Relaxed structures from a DFT study of these cases:
- C in place of one Ir atom in the top plane of the Ir(111) surface
- C in place of one Ir atom 2.2 Å below the Ir(111) surface
- C in place of one Ir atom 4.4 Å below the Ir(111) surface

They can include metastable forms, forms that only their symmetry keeps from distorting, and reference structures, such as a clean host or a free molecule. Many lattices were held, and may come from another functional. Learned potentials proposed many of the starting structures, and made any amorphous part.

A slab (1 C and 53 Ir atoms), relaxed in rev-vdW-DF2 with the first 18 atoms held:
54
Lattice="8.1915 0 0 -4.0958 7.0941 0 0 0 24.6" pbc="T T F"
Ir 1.365 0.788 5.5
Ir 4.096 0.788 5.5
Ir 6.826 0.788 5.5
Ir 0 3.153 5.5
Ir 2.731 3.153 5.5
Ir 5.461 3.153 5.5
Ir -1.365 5.518 5.5
Ir 1.365 5.518 5.5
Ir 4.096 5.518 5.5
Ir 0 0 7.73
Ir 2.731 0 7.73
Ir 5.461 0 7.73
Ir -1.365 2.365 7.73
Ir 1.365 2.365 7.73
Ir 4.096 2.365 7.73
Ir -2.73 4.729 7.73
Ir 0 4.729 7.73
Ir 2.73 4.729 7.73
Ir 0.002 1.567 9.93
Ir 2.729 1.579 9.934
Ir 5.465 1.581 9.932
Ir 1.358 3.943 9.938
Ir 4.09 3.943 9.929
Ir -2.726 6.297 9.94
Ir 0.008 6.317 9.938
Ir 2.735 6.307 9.938
Ir -1.361 3.939 9.96
Ir 1.362 0.785 12.172
Ir 4.096 0.788 12.161
Ir 6.825 0.789 12.17
Ir 0.002 3.144 12.172
Ir 2.726 3.161 12.165
Ir 5.462 3.169 12.167
Ir -1.353 5.521 12.161
Ir 1.362 5.516 12.186
Ir 4.098 5.517 12.176
Ir 4.073 2.356 14.327
Ir 2.736 0.028 14.389
Ir 5.435 0.03 14.408
Ir 1.383 2.34 14.381
Ir 6.778 2.368 14.393
Ir -2.683 4.749 14.384
Ir 0.032 4.68 14.404
Ir 2.724 4.715 14.393
Ir -4.084 7.09 14.393
Ir -0.149 1.542 16.536
Ir 0.03 6.188 16.528
Ir 5.08 1.608 16.633
Ir -1.287 3.929 16.571
Ir 4.209 4.21 16.607
Ir 2.677 6.368 16.566
Ir -2.632 6.475 16.554
Ir 1.583 3.609 16.665
C 3.301 2.547 16.992

A slab (1 C and 53 Ir atoms), relaxed in rev-vdW-DF2 with the first 18 atoms held:
54
Lattice="8.1915 0 0 -4.0958 7.0941 0 0 0 24.6" pbc="T T F"
Ir 1.365 0.788 5.5
Ir 4.096 0.788 5.5
Ir 6.826 0.788 5.5
Ir 0 3.153 5.5
Ir 2.731 3.153 5.5
Ir 5.461 3.153 5.5
Ir -1.365 5.518 5.5
Ir 1.365 5.518 5.5
Ir 4.096 5.518 5.5
Ir 0 0 7.73
Ir 2.731 0 7.73
Ir 5.461 0 7.73
Ir -1.365 2.365 7.73
Ir 1.365 2.365 7.73
Ir 4.096 2.365 7.73
Ir -2.73 4.729 7.73
Ir 0 4.729 7.73
Ir 2.73 4.729 7.73
Ir -0.001 1.575 9.935
Ir 2.731 1.576 9.94
Ir 5.462 1.575 9.936
Ir 1.367 3.941 9.932
Ir 4.094 3.941 9.932
Ir -2.733 6.31 9.938
Ir 0.003 6.31 9.938
Ir 2.731 6.308 9.934
Ir -1.365 3.944 9.951
Ir 2.731 3.152 12.146
Ir 1.363 0.788 12.178
Ir 4.099 0.788 12.178
Ir 6.827 0.788 12.167
Ir 0.004 3.157 12.167
Ir 5.458 3.157 12.167
Ir -1.365 5.516 12.171
Ir 1.359 5.515 12.166
Ir 4.102 5.515 12.166
Ir 1.348 2.314 14.405
Ir 4.115 2.314 14.404
Ir -1.365 2.384 14.359
Ir -2.714 4.736 14.373
Ir -0.016 4.736 14.373
Ir 2.731 4.769 14.355
Ir -4.089 7.086 14.419
Ir -1.365 7.091 14.397
Ir 1.359 7.086 14.419
C 2.732 3.133 15.712
Ir -0.061 1.555 16.577
Ir 5.522 1.555 16.577
Ir -1.364 3.909 16.562
Ir 2.731 6.317 16.634
Ir -2.713 6.355 16.562
Ir -0.015 6.354 16.562
Ir 1.235 4.031 16.683
Ir 4.229 4.032 16.683

A slab (1 C and 53 Ir atoms), relaxed in rev-vdW-DF2 with the first 18 atoms held:
54
Lattice="8.1915 0 0 -4.0958 7.0941 0 0 0 24.6" pbc="T T F"
Ir 1.365 0.788 5.5
Ir 4.096 0.788 5.5
Ir 6.826 0.788 5.5
Ir 0 3.153 5.5
Ir 2.731 3.153 5.5
Ir 5.461 3.153 5.5
Ir -1.365 5.518 5.5
Ir 1.365 5.518 5.5
Ir 4.096 5.518 5.5
Ir 0 0 7.73
Ir 2.731 0 7.73
Ir 5.461 0 7.73
Ir -1.365 2.365 7.73
Ir 1.365 2.365 7.73
Ir 4.096 2.365 7.73
Ir -2.73 4.729 7.73
Ir 0 4.729 7.73
Ir 2.73 4.729 7.73
Ir -0.002 1.578 9.931
Ir 2.731 1.579 9.942
Ir 5.463 1.578 9.931
Ir 1.368 3.943 9.929
Ir 4.093 3.943 9.929
Ir -2.735 6.307 9.935
Ir 0.004 6.307 9.935
Ir 2.731 6.306 9.933
Ir -1.365 3.942 9.97
Ir 1.362 0.793 12.168
Ir 4.099 0.793 12.167
Ir 6.826 0.794 12.166
Ir 2.731 3.15 12.164
Ir 0.006 3.153 12.175
Ir 5.455 3.153 12.175
Ir -1.365 5.53 12.167
Ir 1.356 5.52 12.166
Ir 4.105 5.52 12.166
Ir 2.73 0.04 14.404
Ir -1.365 2.378 14.351
Ir 1.406 2.354 14.419
Ir 4.054 2.353 14.419
Ir 0.007 4.726 14.383
Ir 2.73 4.709 14.359
Ir 5.453 4.726 14.383
Ir 1.36 7.082 14.392
Ir 4.101 7.082 14.392
Ir -0.034 1.566 16.538
Ir 5.495 1.566 16.538
Ir -2.685 6.344 16.53
Ir -0.046 6.344 16.53
Ir -1.366 3.94 16.564
Ir 1.282 3.898 16.589
Ir 4.178 3.898 16.589
Ir 2.73 6.386 16.637
C 2.73 4.68 17.613

A slab (1 C and 53 Ir atoms), relaxed in rev-vdW-DF2 with the first 18 atoms held:
54
Lattice="8.1915 0 0 -4.0958 7.0941 0 0 0 24.6" pbc="T T F"
Ir 1.365 0.788 5.5
Ir 4.096 0.788 5.5
Ir 6.826 0.788 5.5
Ir 0 3.153 5.5
Ir 2.731 3.153 5.5
Ir 5.461 3.153 5.5
Ir -1.365 5.518 5.5
Ir 1.365 5.518 5.5
Ir 4.096 5.518 5.5
Ir 0 0 7.73
Ir 2.731 0 7.73
Ir 5.461 0 7.73
Ir -1.365 2.365 7.73
Ir 1.365 2.365 7.73
Ir 4.096 2.365 7.73
Ir -2.73 4.729 7.73
Ir 0 4.729 7.73
Ir 2.73 4.729 7.73
Ir -0.006 1.573 9.935
Ir 2.733 1.57 9.942
Ir 5.458 1.577 9.93
Ir -1.365 3.943 9.936
Ir 1.361 3.947 9.942
Ir 4.094 3.94 9.939
Ir -2.728 6.305 9.936
Ir 0.003 6.308 9.936
Ir 2.729 6.303 9.93
Ir 1.369 0.795 12.168
Ir 4.119 0.774 12.189
Ir 6.805 0.776 12.158
Ir 5.452 3.135 12.161
Ir 0.008 3.152 12.167
Ir 2.727 3.151 12.178
Ir -1.348 5.527 12.166
Ir 1.365 5.545 12.189
Ir 4.076 5.518 12.162
Ir -1.38 2.405 14.327
Ir -4.069 7.06 14.327
Ir 2.802 0.006 14.379
Ir 4.096 2.342 14.364
Ir 1.371 2.367 14.363
Ir -2.727 4.731 14.399
Ir 2.711 4.74 14.365
Ir 0.041 4.787 14.379
C 6.825 0.787 15.593
Ir 2.719 1.546 16.531
Ir 1.334 3.945 16.531
Ir 4.131 3.961 16.541
Ir 0.036 6.326 16.497
Ir 5.333 1.594 16.641
Ir -1.364 3.971 16.559
Ir 2.682 6.185 16.641
Ir -2.704 6.293 16.558
Ir 0.095 1.632 16.701

A slab (1 C and 53 Ir atoms), relaxed in rev-vdW-DF2 with the first 18 atoms held:
54
Lattice="8.1915 0 0 -4.0958 7.0941 0 0 0 24.6" pbc="T T F"
Ir 1.365 0.788 5.5
Ir 4.096 0.788 5.5
Ir 6.826 0.788 5.5
Ir 0 3.153 5.5
Ir 2.731 3.153 5.5
Ir 5.461 3.153 5.5
Ir -1.365 5.518 5.5
Ir 1.365 5.518 5.5
Ir 4.096 5.518 5.5
Ir 0 0 7.73
Ir 2.731 0 7.73
Ir 5.461 0 7.73
Ir -1.365 2.365 7.73
Ir 1.365 2.365 7.73
Ir 4.096 2.365 7.73
Ir -2.73 4.729 7.73
Ir 0 4.729 7.73
Ir 2.73 4.729 7.73
Ir -0.026 1.583 9.942
Ir 2.73 1.625 9.926
Ir 5.487 1.584 9.942
Ir -1.365 3.916 9.943
Ir -2.78 6.24 9.935
Ir 0.049 6.241 9.935
Ir 1.358 3.929 9.965
Ir 4.103 3.929 9.965
Ir 2.731 6.313 9.956
C -1.365 7.023 11.143
Ir 1.307 0.819 12.248
Ir 4.155 0.819 12.248
Ir 6.826 0.807 12.187
Ir -0.032 3.23 12.189
Ir 2.731 3.196 12.206
Ir 5.493 3.23 12.189
Ir 1.374 5.509 12.204
Ir 4.087 5.509 12.204
Ir 0.005 0.001 14.413
Ir 5.456 0.001 14.413
Ir -1.365 2.404 14.389
Ir 1.364 2.392 14.395
Ir 4.097 2.392 14.396
Ir 2.731 4.744 14.418
Ir -2.696 4.771 14.383
Ir -0.035 4.771 14.382
Ir -1.365 7.076 14.426
Ir -0.005 1.6 16.577
Ir 2.73 1.616 16.574
Ir 5.466 1.6 16.577
Ir 1.368 3.949 16.582
Ir 4.092 3.949 16.583
Ir -1.365 3.97 16.595
Ir -2.728 6.316 16.603
Ir -0.004 6.316 16.603
Ir 2.73 6.328 16.595

A slab (1 C and 53 Ir atoms), relaxed in rev-vdW-DF2 with the first 18 atoms held:
54
Lattice="8.1915 0 0 -4.0958 7.0941 0 0 0 24.6" pbc="T T F"
Ir 1.365 0.788 5.5
Ir 4.096 0.788 5.5
Ir 6.826 0.788 5.5
Ir 0 3.153 5.5
Ir 2.731 3.153 5.5
Ir 5.461 3.153 5.5
Ir -1.365 5.518 5.5
Ir 1.365 5.518 5.5
Ir 4.096 5.518 5.5
Ir 0 0 7.73
Ir 2.731 0 7.73
Ir 5.461 0 7.73
Ir -1.365 2.365 7.73
Ir 1.365 2.365 7.73
Ir 4.096 2.365 7.73
Ir -2.73 4.729 7.73
Ir 0 4.729 7.73
Ir 2.73 4.729 7.73
Ir -0.008 1.572 9.923
Ir 2.723 1.559 9.933
Ir 5.462 1.572 9.935
Ir 1.347 3.943 9.933
Ir 4.111 3.95 9.942
Ir -0.019 6.295 9.925
Ir 2.727 6.309 9.935
Ir -1.367 3.962 9.958
Ir -2.713 6.294 9.958
Ir 4.079 0.851 12.112
Ir 1.411 5.471 12.112
Ir 1.338 0.784 12.153
Ir 6.848 0.8 12.155
Ir -0.017 3.13 12.153
Ir 2.733 3.154 12.172
Ir 5.49 3.207 12.164
Ir 4.158 5.515 12.164
C -0.079 6.26 13.205
Ir 2.64 0.003 14.42
Ir 5.486 0.014 14.426
Ir 1.367 2.365 14.391
Ir 4.087 2.383 14.399
Ir 6.803 2.361 14.367
Ir -0.043 4.65 14.42
Ir 2.742 4.712 14.399
Ir 5.446 4.72 14.391
Ir 4.082 7.075 14.367
Ir -0.01 1.57 16.569
Ir 2.729 1.578 16.594
Ir 5.444 1.576 16.58
Ir -1.378 3.931 16.593
Ir 1.365 3.938 16.594
Ir 4.079 3.93 16.586
Ir -2.745 6.298 16.593
Ir -0.014 6.297 16.623
Ir 2.722 6.289 16.58
